Relaxed structures from a DFT study of a regular Zn-O bond near the interface of amorphous HfO2 on amorphous In3GaZn2O8

They can include metastable forms and reference structures, such as a clean host or a free molecule. Learned potentials proposed many of the starting structures, and made any amorphous part.

A reaction's end (Ga10H2Hf40In30O160Zn20), relaxed in r2SCAN:
262
Lattice="11 0 0 0 11 0 0 0 26.6804" pbc="T T T"
O 4.427 5.763 0.297
In 1.737 9.301 0.282
O 4.903 0.141 0.58
Ga 0.903 4.097 0.706
O 3.497 8.28 0.692
In 9.623 1.907 0.924
O 10.533 5.409 0.918
H 4.51 3.468 0.989
O 0.459 7.793 1.133
Zn 4.685 1.844 1.389
O 7.01 5.362 1.405
O 7.387 9.695 1.434
Zn 6.922 7.5 1.453
O 8.876 7.382 1.602
In 9.585 9.435 1.798
O 0.531 2.688 1.935
O 1.986 5.055 1.95
O 0.67 10.209 1.923
In 4.819 9.552 1.959
Zn 7.176 0.503 2.114
Zn 5.725 4.144 2.132
In 3.663 6.534 2.07
In 8.86 5.286 2.349
In 1.65 0.976 2.372
O 6.392 2.296 2.413
Ga 0.73 6.418 2.383
O 9.22 0.446 2.465
O 5.375 7.651 2.739
O 3.35 2.082 2.774
O 9.082 3.227 2.777
O 3.057 10.341 3.014
O 2.11 7.281 3.308
Zn 3.018 3.881 3.383
O 4.608 5.06 3.431
O 5.748 10.738 3.522
O 10.508 5.902 3.665
In 1.476 9.151 3.741
Zn 7.608 2.467 3.925
O 10.226 9.104 3.907
Zn 4.159 0.71 4.011
In 10.922 3.499 4.004
O 0.606 1.32 4.3
O 7.896 5.658 4.263
In 9.859 0.148 4.525
In 5.746 6.576 4.639
In 9.199 7.387 4.674
O 1.788 4.011 4.829
O 7.934 0.726 4.939
O 7.24 8.122 4.858
In 6.597 9.97 5.312
O 3.425 1.347 5.603
O 6.995 3.118 5.676
O 9.745 3.676 5.678
O 3.818 6.936 5.686
O 1.804 9.287 5.791
Ga 8.045 4.664 5.874
In 2.571 5.313 6.25
In 1.475 1.148 6.284
O 4.702 9.746 6.345
O 6.282 5.532 6.364
O 10.604 0.044 6.522
Ga 3.332 8.484 6.55
O 9.862 7.929 6.559
Zn 5.452 3.608 6.874
Ga 4.215 0.419 7.009
In 7.584 1.457 6.954
Zn 0.269 9.171 6.995
O 7.429 10.376 7.202
O 5.532 1.596 7.447
O 3.788 4.262 7.513
O 8.765 5.314 7.486
O 0.968 5.552 7.498
In 10.542 3.99 7.687
O 2.667 0.288 7.962
O 0.803 2.261 7.954
Ga 9.109 7.053 7.952
O 9.037 2.334 8.093
Zn 6.33 6.073 8.176
O 2.823 8.095 8.285
In 10.253 0.581 8.578
O 6.302 4.089 8.811
O 7.503 7.572 8.755
O 0.445 9.765 8.868
Zn 1.439 6.736 8.992
In 6.991 9.692 9.092
O 10.379 7.03 9.296
Zn 2.09 1.93 9.383
Zn 5.403 1.339 9.465
In 4.283 4.467 9.565
In 2.58 9.785 9.554
O 4.948 10.399 9.589
O 7.266 1.217 9.726
O 9.013 10.038 9.746
In 7.988 3.371 9.765
O 10.024 4.244 9.814
O 5.251 6.434 9.829
O 3.949 2.449 9.895
O 2.623 5.657 10.246
Ga 10.47 8.803 10.267
O 10.406 1.204 10.533
O 1.309 8.035 10.708
O 2.289 0.452 10.774
Ga 9.783 5.913 10.79
In 6.992 7.074 10.998
In 3.748 7.198 11.111
O 1.63 2.966 11.204
O 7.986 5.268 11.173
O 6.619 9.101 11.167
In 8.502 0.573 11.27
O 9.145 7.669 11.347
In 10.583 3.039 11.601
O 3.522 9.157 11.601
Ga 5.126 10.137 11.565
O 8.475 2.702 11.785
Zn 0.736 0.392 11.866
In 3.542 1.927 11.944
O 4.043 4.083 12.095
In 2.015 4.796 12.116
O 10.785 9.698 12.087
O 5.419 0.9 12.228
O 10.855 5.253 12.188
O 5.383 6.771 12.541
In 1.338 8.36 12.791
Zn 8.054 4.233 12.913
In 9.124 8.802 13.118
O 8.056 10.699 13.059
O 10.802 1.519 13.169
O 2.576 6.601 13.193
Ga 4.978 5.109 13.263
O 2.607 1.006 13.588
O 5.197 9.858 13.659
O 6.398 4.114 13.8
O 10.709 7.52 13.889
O 1.221 3.938 13.967
Zn 5.866 8.055 13.979
O 7.716 7.7 14.075
Hf 6.358 0.422 14.218
Zn 3.381 10.372 14.335
O 9.201 4.612 14.424
Hf 10.98 5.606 14.39
Zn 9.773 0.728 14.694
Hf 1.177 2.042 14.698
O 2.239 8.779 14.681
O 4.319 5.304 15.004
O 5.217 1.948 15.089
Hf 3.147 6.998 15.347
O 8.074 0.45 15.414
O 0.479 10.951 15.381
Zn 8.301 6.72 15.568
O 10.429 2.434 15.681
O 4.907 7.98 15.672
Hf 5.83 3.912 15.772
O 1.499 5.924 15.839
O 5.832 10.749 16.146
O 2.47 2.393 16.222
O 10.014 5.968 16.27
O 3.112 10.732 16.285
O 7.496 2.825 16.392
Hf 9.266 3.884 16.443
O 6.969 5.46 16.388
Hf 1.367 9.745 16.66
Hf 4.346 1.212 16.827
O 7.667 7.958 17.042
Hf 5.836 8.945 17.191
Hf 7.818 0.945 17.334
O 4.657 3.432 17.342
O 2.529 7.835 17.289
O 10.824 8.302 17.372
O 0.166 4.128 17.596
Hf 0.675 6.434 17.668
O 9.515 10.7 17.665
Hf 2.049 3.331 17.91
O 8.65 4.657 18.235
O 5.95 1.279 18.274
O 9.268 2.092 18.262
Hf 9.067 8.822 18.332
Hf 7.099 6.034 18.352
O 5.333 7.393 18.419
O 4.512 9.908 18.518
O 7.252 10.047 18.5
O 1.317 10.672 18.47
O 3.382 1.882 18.658
O 2.224 5.199 18.715
O 0.917 2.14 19.115
Hf 10.515 0.57 19.235
Hf 3.623 8.152 19.342
Hf 5.259 3 19.412
Hf 10.091 3.688 19.437
O 6.007 4.822 19.35
O 10.714 5.884 19.509
O 8.382 7.196 19.476
O 1.513 7.724 19.728
O 10.044 9.484 20.003
Hf 5.947 10.718 20.025
Hf 2.544 0.653 20.061
O 6.885 2.422 20.409
Hf 1.569 5.787 20.639
O 4.559 1.051 20.698
O 9.863 1.95 20.726
O 3.661 6.602 20.658
O 2.767 9.696 20.724
O 8.782 4.514 20.761
O 5.154 9.061 20.905
O 0.686 0.179 20.998
O 0.548 3.996 21.019
O 4.329 3.692 21.125
Hf 9.345 6.372 21.138
Hf 0.749 9.073 21.197
O 7.407 10.708 21.343
O 2.351 1.923 21.674
Hf 7.508 3.451 21.925
O 0.153 6.989 21.888
O 8.071 7.668 22.04
Hf 0.391 2.137 22.061
Hf 4.446 5.485 22.194
O 6.468 5.194 22.341
O 2.309 5.624 22.529
Hf 4.187 2.144 22.629
Hf 3.97 9.127 22.574
Hf 8.273 9.586 22.636
O 2.026 8.543 22.814
O 10.279 9.429 22.795
O 4.223 0.034 23.083
O 6.22 2.298 23.131
O 8.926 5.455 23.106
O 4.909 7.352 23.246
O 8.861 2.667 23.297
O 4.106 4.061 23.631
O 0.64 0.693 23.719
Hf 7.29 6.641 23.714
O 0.492 3.246 23.774
Hf 1.42 6.856 23.835
O 7.321 8.684 24.208
O 8.64 10.948 24.264
O 3.277 1.851 24.536
Hf 9.822 4.191 24.487
Hf 7.461 1.806 24.714
Hf 10.543 10.284 24.698
O 3.831 9.182 24.803
O 10.986 5.912 24.916
O 6.165 0.161 24.953
O 5.835 5.784 24.975
O 2.895 6.252 25.024
Hf 4.146 0.123 25.238
O 0.617 8.499 25.238
Hf 1.246 1.875 25.286
O 8.426 6.424 25.479
O 8.213 3.563 25.586
Hf 4.02 4.288 25.608
Hf 4.55 7.389 25.554
O 5.707 2.867 25.712
Hf 7.363 9.886 26.005
O 10.828 0.611 26.204
O 10.714 3.152 26.172
O 2.268 3.537 26.24
Zn 7.15 5.051 26.22
O 9.353 9.178 26.231
O 2.339 0.238 26.315
Hf 10.112 7.146 26.352
O 6.094 8.312 26.502
H 6.077 2.79 26.599
O 7.927 1.003 26.651

A reaction's end (Ga10H2Hf40In30O160Zn20), relaxed in HSE06:
262
Lattice="11 0 0 0 11 0 0 0 26.6804" pbc="T T T"
O 4.329 5.81 0.325
In 1.705 9.239 0.255
O 5.054 0.045 0.525
H 8.185 3.222 0.482
Ga 0.798 4.053 0.747
O 3.476 8.307 0.714
In 9.73 1.695 0.903
O 10.473 5.367 0.925
Zn 5.062 1.885 1.124
O 0.412 7.763 1.101
H 8.035 3.083 1.21
O 7.034 5.343 1.433
Zn 6.9 7.415 1.427
O 7.431 9.695 1.46
O 8.857 7.363 1.571
In 9.599 9.387 1.802
In 1.919 0.939 1.903
O 0.566 2.531 1.852
O 0.682 10.214 1.886
O 1.914 5.044 1.966
In 4.846 9.535 1.952
In 3.655 6.543 2.107
Zn 7.21 0.412 2.358
O 3.552 2.161 2.446
Zn 5.896 4.146 2.374
In 8.89 5.278 2.405
Ga 0.728 6.453 2.399
O 9.222 0.419 2.483
O 6.446 2.3 2.541
O 5.373 7.646 2.76
O 3.096 10.417 2.921
O 9.218 3.27 2.981
Zn 3.016 3.833 3.277
O 2.111 7.367 3.253
O 4.6 5.052 3.427
O 5.746 10.714 3.559
O 10.492 6.023 3.672
In 1.511 9.256 3.692
Zn 4.184 0.849 3.862
O 10.241 9.131 3.896
Zn 7.747 2.481 4.02
In 10.996 3.408 4.102
O 0.63 1.337 4.347
O 7.896 5.667 4.29
In 9.925 0.155 4.533
In 5.761 6.594 4.667
In 9.218 7.422 4.692
O 1.859 4.027 4.774
O 7.258 8.131 4.865
O 7.985 0.694 4.956
In 6.605 9.958 5.343
O 3.442 1.329 5.518
O 7.077 3.121 5.74
O 9.821 3.767 5.749
O 3.814 6.924 5.67
O 1.818 9.297 5.74
Ga 8.092 4.689 5.909
In 2.598 5.285 6.248
In 1.503 1.129 6.277
O 4.712 9.727 6.326
O 6.295 5.537 6.369
O 10.625 0.029 6.543
Ga 3.329 8.482 6.516
O 9.88 7.924 6.575
Ga 4.232 0.419 6.925
Zn 5.499 3.611 6.898
In 7.609 1.434 6.985
Zn 0.298 9.172 6.988
O 7.415 10.373 7.221
O 5.545 1.58 7.412
O 3.822 4.267 7.513
O 8.755 5.326 7.541
O 1.019 5.528 7.512
In 10.572 3.994 7.728
O 2.711 0.287 7.919
O 0.834 2.253 7.944
Ga 9.128 7.062 7.973
O 9.065 2.308 8.104
Zn 6.373 6.057 8.192
O 2.81 8.118 8.249
In 10.294 0.578 8.585
O 6.319 4.08 8.831
O 7.517 7.58 8.763
O 0.469 9.764 8.875
Zn 1.47 6.736 8.999
In 7.016 9.68 9.109
O 10.399 7.024 9.31
Zn 5.406 1.327 9.428
Zn 2.119 1.933 9.376
In 2.611 9.788 9.534
In 4.297 4.471 9.559
O 4.989 10.394 9.588
O 7.273 1.237 9.734
O 9.03 10.041 9.747
In 8.01 3.361 9.761
O 10.032 4.236 9.821
O 5.263 6.421 9.843
O 3.972 2.461 9.899
O 2.654 5.658 10.262
Ga 10.495 8.803 10.271
O 10.419 1.197 10.535
O 2.311 0.446 10.75
O 1.319 8.034 10.717
Ga 9.791 5.909 10.797
In 6.998 7.061 10.995
In 3.773 7.182 11.143
O 1.639 2.962 11.2
O 8 5.271 11.173
O 6.626 9.077 11.17
In 8.516 0.581 11.258
O 9.151 7.665 11.341
In 10.601 3.026 11.598
O 3.556 9.144 11.559
Ga 5.145 10.131 11.551
O 8.502 2.704 11.772
Zn 0.754 0.381 11.856
In 3.554 1.921 11.932
O 4.037 4.067 12.116
In 2.025 4.783 12.115
O 10.799 9.685 12.095
O 5.415 0.886 12.229
O 10.869 5.235 12.181
O 5.401 6.749 12.553
In 1.319 8.321 12.79
Zn 8.039 4.214 12.908
O 8.057 10.698 13.031
In 9.12 8.8 13.096
O 10.822 1.515 13.164
O 2.594 6.593 13.177
Ga 4.97 5.096 13.275
O 2.613 1.004 13.566
O 5.202 9.859 13.674
O 6.386 4.093 13.802
O 10.697 7.494 13.869
O 1.231 3.934 13.959
Zn 5.872 8.054 13.981
O 7.729 7.743 14.103
Hf 6.36 0.42 14.21
Zn 3.373 10.369 14.332
O 9.192 4.599 14.417
Hf 10.97 5.582 14.379
Zn 9.791 0.735 14.706
Hf 1.192 2.034 14.686
O 2.232 8.77 14.658
O 4.316 5.302 15.011
O 5.209 1.929 15.097
Hf 3.135 6.997 15.345
O 8.076 0.459 15.388
O 0.496 10.954 15.393
Zn 8.29 6.715 15.571
O 10.446 2.444 15.662
O 4.893 7.979 15.671
Hf 5.819 3.899 15.774
O 1.486 5.917 15.822
O 2.469 2.375 16.227
O 5.868 10.769 16.183
O 10.007 5.952 16.256
O 3.126 10.717 16.288
O 7.481 2.812 16.385
Hf 9.255 3.864 16.433
O 6.952 5.451 16.384
Hf 1.377 9.736 16.668
Hf 4.343 1.213 16.845
O 7.641 7.941 17.06
Hf 5.814 8.938 17.197
Hf 7.784 0.923 17.313
O 4.659 3.399 17.343
O 2.495 7.829 17.265
O 10.803 8.294 17.376
O 0.147 4.119 17.591
Hf 0.653 6.421 17.646
O 9.469 10.689 17.658
Hf 2.026 3.32 17.905
O 9.255 2.087 18.22
O 8.637 4.659 18.213
O 5.943 1.275 18.32
Hf 7.083 6.025 18.346
Hf 9.044 8.812 18.332
O 5.315 7.393 18.428
O 4.499 9.896 18.523
O 7.223 10.029 18.517
O 1.295 10.673 18.468
O 3.367 1.891 18.677
O 2.193 5.185 18.708
O 0.905 2.137 19.113
Hf 10.494 0.57 19.209
O 5.981 4.816 19.328
Hf 5.241 3.002 19.442
Hf 10.059 3.681 19.419
Hf 3.628 8.145 19.387
O 10.697 5.88 19.499
O 8.36 7.191 19.485
O 1.515 7.719 19.741
O 10.02 9.49 19.989
Hf 5.897 10.701 20.023
Hf 2.501 0.682 20.085
O 6.835 2.451 20.491
Hf 1.541 5.778 20.632
O 4.52 1.041 20.721
O 9.833 1.941 20.671
O 8.725 4.502 20.723
O 3.633 6.565 20.661
O 2.722 9.718 20.734
O 5.075 9.034 20.902
O 0.639 0.189 20.988
O 0.49 3.991 21.021
Hf 9.316 6.341 21.124
O 4.302 3.692 21.151
Hf 0.717 9.074 21.172
O 7.326 10.64 21.373
O 2.301 1.925 21.712
O 0.123 6.972 21.871
Hf 7.494 3.487 21.981
Hf 0.307 2.142 22.058
O 8.039 7.594 22.075
Hf 4.397 5.493 22.237
O 6.416 5.202 22.389
O 2.265 5.625 22.534
Hf 4.156 2.151 22.646
Hf 3.905 9.143 22.587
Hf 8.225 9.506 22.628
O 1.968 8.557 22.81
O 10.244 9.372 22.77
O 4.199 0.041 23.114
O 8.878 5.373 23.061
O 6.206 2.326 23.215
O 8.948 2.591 23.213
O 4.799 7.38 23.259
O 4.059 4.045 23.649
O 0.609 0.673 23.696
O 0.453 3.251 23.789
Hf 7.274 6.582 23.785
Hf 1.352 6.863 23.813
O 7.303 8.64 24.242
O 8.651 10.889 24.186
Hf 9.735 4.202 24.507
Hf 7.569 1.665 24.605
O 3.226 1.831 24.568
Hf 10.537 10.225 24.647
O 3.75 9.21 24.836
O 6.151 0.183 24.917
O 10.935 5.905 24.904
O 5.75 5.83 24.991
O 2.818 6.313 25.035
Hf 1.188 1.908 25.225
O 0.605 8.496 25.224
Hf 4.143 0.118 25.258
O 7.96 3.544 25.308
O 8.407 6.247 25.483
Hf 3.842 4.361 25.614
Hf 4.495 7.413 25.587
Hf 7.324 9.894 26.055
O 10.898 0.537 26.156
O 10.568 3.103 26.158
O 9.318 9.144 26.201
O 2.142 3.531 26.261
Zn 6.776 4.753 26.282
Hf 10.024 7.097 26.363
O 2.4 0.288 26.502
O 8.019 0.918 26.528
O 5.256 3.263 26.493
O 6.051 8.319 26.55

A reaction's end (Ga10H2Hf40In30O160Zn20), relaxed in HSE06:
262
Lattice="11 0 0 0 11 0 0 0 26.6804" pbc="T T T"
O 4.426 5.78 0.295
In 1.729 9.308 0.288
O 4.85 0.152 0.6
Ga 0.906 4.097 0.711
O 3.494 8.304 0.69
In 9.644 1.905 0.926
O 10.542 5.423 0.921
H 4.507 3.486 0.998
O 0.451 7.816 1.135
Zn 4.674 1.854 1.422
O 7.029 5.376 1.411
O 7.403 9.71 1.421
Zn 6.922 7.528 1.458
O 8.88 7.401 1.6
In 9.59 9.45 1.795
O 0.539 2.692 1.948
O 1.99 5.076 1.933
O 0.679 10.228 1.932
In 4.787 9.574 1.978
Zn 7.178 0.514 2.092
Zn 5.744 4.162 2.138
In 3.67 6.553 2.06
In 1.63 0.989 2.444
O 6.394 2.305 2.424
In 8.869 5.303 2.352
Ga 0.73 6.429 2.369
O 9.231 0.456 2.468
O 5.363 7.679 2.739
O 3.336 2.088 2.802
O 9.1 3.25 2.786
O 3.038 10.351 3.042
O 2.113 7.301 3.274
Zn 3.017 3.912 3.362
O 4.614 5.089 3.42
O 5.736 10.742 3.532
O 10.506 5.936 3.653
In 1.468 9.146 3.74
Zn 7.625 2.467 3.927
O 10.219 9.118 3.905
Zn 4.146 0.713 4.037
In 10.923 3.519 4.018
O 0.586 1.336 4.336
O 7.912 5.676 4.268
In 9.854 0.15 4.529
In 5.735 6.588 4.642
In 9.188 7.403 4.667
O 1.785 4.064 4.802
O 7.938 0.718 4.944
O 7.227 8.13 4.853
In 6.585 9.969 5.311
O 3.396 1.316 5.636
O 7.015 3.12 5.68
O 9.758 3.702 5.684
O 3.802 6.932 5.692
O 1.786 9.273 5.782
Ga 8.051 4.671 5.871
In 1.463 1.104 6.314
In 2.563 5.308 6.26
O 6.285 5.539 6.348
O 4.69 9.741 6.341
O 10.594 0.03 6.527
Ga 3.317 8.483 6.547
O 9.854 7.901 6.552
In 7.577 1.453 6.948
Zn 5.466 3.611 6.881
Ga 4.212 0.402 7.035
Zn 0.25 9.159 6.993
O 7.401 10.383 7.2
O 5.529 1.593 7.434
O 3.803 4.286 7.509
O 8.758 5.298 7.493
O 0.976 5.518 7.518
In 10.539 3.972 7.69
O 2.665 0.259 7.985
O 0.798 2.24 7.955
Ga 9.112 7.031 7.952
O 9.038 2.31 8.076
Zn 6.335 6.058 8.171
O 2.794 8.103 8.276
In 10.238 0.574 8.584
O 7.505 7.562 8.743
O 6.303 4.088 8.818
O 0.414 9.759 8.87
Zn 1.442 6.723 9.004
In 6.997 9.666 9.082
O 10.372 7.019 9.3
Zn 2.089 1.913 9.393
Zn 5.416 1.353 9.46
In 4.278 4.467 9.554
In 2.542 9.762 9.569
O 5.003 10.414 9.566
O 7.277 1.28 9.749
O 8.991 10.049 9.75
In 7.995 3.372 9.76
O 10.013 4.231 9.807
O 5.247 6.417 9.832
O 3.948 2.458 9.898
O 2.636 5.659 10.263
Ga 10.452 8.8 10.271
O 10.397 1.194 10.535
O 1.286 8.046 10.715
O 2.288 0.436 10.78
Ga 9.778 5.903 10.789
In 6.984 7.056 10.98
In 3.768 7.174 11.14
O 1.625 2.961 11.2
O 7.989 5.271 11.17
O 6.61 9.067 11.152
In 8.493 0.592 11.268
O 9.137 7.664 11.338
O 3.548 9.139 11.532
Ga 5.136 10.131 11.532
In 10.589 3.028 11.592
O 8.497 2.714 11.785
Zn 0.724 0.383 11.868
In 3.541 1.92 11.936
O 4.027 4.067 12.117
In 2.015 4.781 12.115
O 10.774 9.686 12.098
O 5.406 0.886 12.215
O 10.858 5.237 12.175
O 5.394 6.746 12.546
In 1.303 8.322 12.79
Zn 8.044 4.224 12.916
O 8.037 10.694 13.032
In 9.105 8.798 13.096
O 10.813 1.524 13.173
O 2.586 6.598 13.169
Ga 4.964 5.095 13.276
O 2.617 1.018 13.583
O 5.189 9.857 13.649
O 6.388 4.105 13.802
O 10.686 7.496 13.87
O 1.226 3.94 13.959
Zn 5.864 8.056 13.969
O 7.72 7.746 14.108
Hf 6.357 0.411 14.208
Zn 3.372 10.37 14.329
O 9.193 4.613 14.429
Hf 10.971 5.587 14.382
Zn 9.789 0.748 14.718
Hf 1.19 2.04 14.695
O 2.228 8.774 14.652
O 4.323 5.308 15.014
O 5.23 1.938 15.092
Hf 3.139 7.005 15.344
O 8.076 0.458 15.399
O 0.496 10.966 15.395
Zn 8.302 6.725 15.573
O 10.445 2.455 15.677
O 4.899 7.981 15.667
Hf 5.839 3.908 15.775
O 1.492 5.924 15.82
O 5.847 10.75 16.15
O 2.475 2.393 16.227
O 10.02 5.961 16.265
O 3.121 10.727 16.283
O 7.5 2.821 16.398
O 6.982 5.45 16.393
Hf 9.266 3.885 16.452
Hf 1.378 9.745 16.67
Hf 4.352 1.215 16.827
O 7.665 7.946 17.064
Hf 5.834 8.939 17.187
Hf 7.815 0.939 17.325
O 4.673 3.409 17.338
O 2.505 7.836 17.26
O 10.817 8.301 17.379
O 0.164 4.129 17.604
Hf 0.671 6.43 17.65
O 9.503 10.701 17.674
Hf 2.043 3.328 17.91
O 8.659 4.664 18.24
O 5.955 1.271 18.285
O 9.274 2.091 18.258
Hf 9.066 8.822 18.344
Hf 7.106 6.035 18.355
O 5.335 7.396 18.42
O 4.517 9.9 18.514
O 7.246 10.04 18.495
O 1.316 10.678 18.471
O 3.386 1.891 18.661
O 2.217 5.199 18.703
O 0.922 2.14 19.118
Hf 10.516 0.576 19.235
O 6.007 4.816 19.33
Hf 5.267 2.996 19.417
Hf 10.093 3.691 19.442
Hf 3.649 8.155 19.378
O 10.723 5.896 19.512
O 8.385 7.197 19.488
O 1.541 7.735 19.743
O 10.054 9.494 20.002
Hf 5.935 10.707 20.014
Hf 2.542 0.664 20.062
O 6.884 2.431 20.426
Hf 1.574 5.796 20.632
O 4.558 1.045 20.696
O 9.873 1.955 20.723
O 3.668 6.579 20.654
O 2.764 9.712 20.738
O 8.786 4.516 20.765
O 5.128 9.042 20.89
O 0.688 0.19 20.993
O 0.551 4.003 21.012
O 4.35 3.689 21.137
Hf 9.354 6.372 21.14
Hf 0.754 9.082 21.199
O 7.385 10.677 21.337
O 2.359 1.926 21.676
Hf 7.505 3.464 21.937
O 0.161 6.997 21.887
Hf 0.4 2.144 22.056
O 8.094 7.672 22.053
Hf 4.444 5.486 22.206
O 6.47 5.209 22.345
O 2.309 5.634 22.525
Hf 4.196 2.145 22.632
Hf 3.967 9.134 22.584
Hf 8.278 9.593 22.64
O 2.03 8.548 22.818
O 10.283 9.442 22.798
O 4.238 0.038 23.091
O 6.224 2.309 23.146
O 8.924 5.452 23.105
O 4.909 7.357 23.239
O 8.847 2.679 23.313
O 4.105 4.062 23.635
O 0.63 0.706 23.712
Hf 7.294 6.648 23.71
O 0.483 3.246 23.775
Hf 1.422 6.86 23.833
O 7.322 8.692 24.202
O 8.639 10.947 24.272
O 3.282 1.853 24.538
Hf 9.821 4.199 24.494
Hf 7.458 1.824 24.734
Hf 10.551 10.293 24.699
O 3.852 9.182 24.788
O 10.988 5.92 24.916
O 6.168 0.179 24.991
O 5.838 5.8 24.975
O 2.906 6.256 25.016
Hf 4.143 0.124 25.239
O 0.617 8.502 25.241
Hf 1.248 1.88 25.278
O 8.435 6.435 25.47
O 8.218 3.578 25.593
Hf 4.011 4.307 25.606
Hf 4.558 7.4 25.555
O 5.709 2.9 25.724
Hf 7.378 9.888 25.996
O 2.313 0.198 26.244
O 10.824 0.628 26.198
O 10.72 3.16 26.182
O 2.272 3.534 26.245
Zn 7.155 5.069 26.223
O 9.367 9.188 26.233
Hf 10.114 7.157 26.354
O 6.103 8.323 26.494
H 6.059 2.812 26.613
O 7.941 1.025 26.663
